Relaxed crystal structures

Ca2Mo3O8 (P-1), relaxed in r2SCAN+U:
{"group": "P-1", "cell": {"a": 5.213, "b": 6.393, "c": 6.441, "alpha": 119.61, "beta": 107.75, "gamma": 90.31}, "sites": [["Ca", "2i", 0.1584, 0.7231, 0.4442], ["Mo", "1a", 0, 0, 0], ["Mo", "2i", 0.4926, 0.2627, 0.0075], ["O", "2i", 0.0988, 0.1048, 0.7779], ["O", "2i", 0.0991, 0.6765, 0.7897], ["O", "2i", 0.424, 0.0933, 0.2051], ["O", "2i", 0.438, 0.5913, 0.202]]}

ZnMoO4 (I-4), relaxed in r2SCAN+U:
{"group": "I-4", "cell": {"a": 5.947, "c": 8.477}, "sites": [["Zn", "2a", 0, 0, 0], ["Mo", "2c", 0, 0.5, 0.25], ["O", "8g", 0.0369, 0.2609, 0.1302]]}

Cu2MoO4 (I41/amd), relaxed in r2SCAN+U:
{"group": "I4_1/amd", "origin": 2, "cell": {"a": 7.427, "c": 7.382}, "sites": [["Cu", "8c", 0, 0, 0], ["Mo", "4b", 0, 0.25, 0.375], ["O", "16h", 0, 0.0509, 0.2406]]}

Cu2MoO4 (I41/amd), relaxed in r2SCANh:
{"group": "I4_1/amd", "origin": 2, "cell": {"a": 7.453, "c": 7.373}, "sites": [["Cu", "8c", 0, 0, 0], ["Mo", "4b", 0, 0.25, 0.375], ["O", "16h", 0, 0.0531, 0.2412]]}

Ga2Mo3O12 (R-3c), relaxed in r2SCAN+U:
{"group": "R-3c", "cell": {"a": 9.173, "c": 23.764}, "sites": [["Ga", "12c", 0, 0, 0.1427], ["Mo", "18e", 0.2814, 0, 0.25], ["O", "36f", 0.1492, 0.958, 0.1912], ["O", "36f", 0.1875, 0.1547, 0.0962]]}

CuMoO4 (P42/m), relaxed in r2SCAN+U:
{"group": "P4_2/m", "cell": {"a": 5.37, "c": 9.421}, "sites": [["Cu", "2c", 0, 0.5, 0], ["Mo", "2e", 0, 0, 0.25], ["O", "8k", 0.0656, 0.2604, 0.1424]]}

Cr2Mo3O12 (R-3c), relaxed in r2SCAN+U:
{"group": "R-3c", "cell": {"a": 9.204, "c": 23.645}, "sites": [["Cr", "12c", 0, 0, 0.1422], ["Mo", "18e", 0.2813, 0, 0.25], ["O", "36f", 0.1511, 0.9612, 0.1905], ["O", "36f", 0.1878, 0.1545, 0.0949]]}

HgMoO4 (C2/c), relaxed in r2SCAN+U:
{"group": "C2/c", "cell": {"a": 11.295, "b": 6.122, "c": 5.143, "beta": 111.66}, "sites": [["Hg", "4c", 0.25, 0.25, 0], ["Mo", "4e", 0, 0.191, 0.25], ["O", "8f", 0.098, 0.0904, 0.0334], ["O", "8f", 0.1133, 0.3633, 0.4704]]}

HgMoO4 (I41/a), relaxed in r2SCAN+U:
{"group": "I4_1/a", "origin": 2, "cell": {"a": 5.25, "c": 11.315}, "sites": [["Hg", "4b", 0, 0.25, 0.625], ["Mo", "4a", 0, 0.25, 0.125], ["O", "16f", 0.1528, 0.0112, 0.2116]]}

HgMoO4 (P2/c), relaxed in r2SCAN+U:
{"group": "P2/c", "cell": {"a": 5.207, "b": 5.906, "c": 5.081, "beta": 90.72}, "sites": [["Hg", "2f", 0.5, 0.7192, 0.25], ["Mo", "2e", 0, 0.1887, 0.25], ["O", "4g", 0.1958, 0.9061, 0.4566], ["O", "4g", 0.233, 0.3727, 0.3842]]}

HgMoO4 (P-1), relaxed in r2SCAN+U:
{"group": "P-1", "cell": {"a": 5.331, "b": 5.164, "c": 6.09, "alpha": 92.55, "beta": 79.11, "gamma": 93.93}, "sites": [["Hg", "2i", -0.0009, 0.2604, 0.3236], ["Mo", "2i", 0.4788, 0.242, 0.8218], ["O", "2i", 0.2433, 0.8611, 0.3788], ["O", "2i", 0.2987, 0.362, 0.6496], ["O", "2i", 0.3067, 0.9429, 0.9095], ["O", "2i", 0.3024, 0.4325, 0.1036]]}

HgMoO4 (Cmcm), relaxed in r2SCAN+U:
{"group": "Cmcm", "cell": {"a": 6.203, "b": 8.714, "c": 7.538}, "sites": [["Hg", "4a", 0, 0, 0], ["Mo", "4c", 0, 0.3513, 0.25], ["O", "8f", 0, 0.2379, 0.0543], ["O", "8g", 0.2319, 0.4686, 0.25]]}
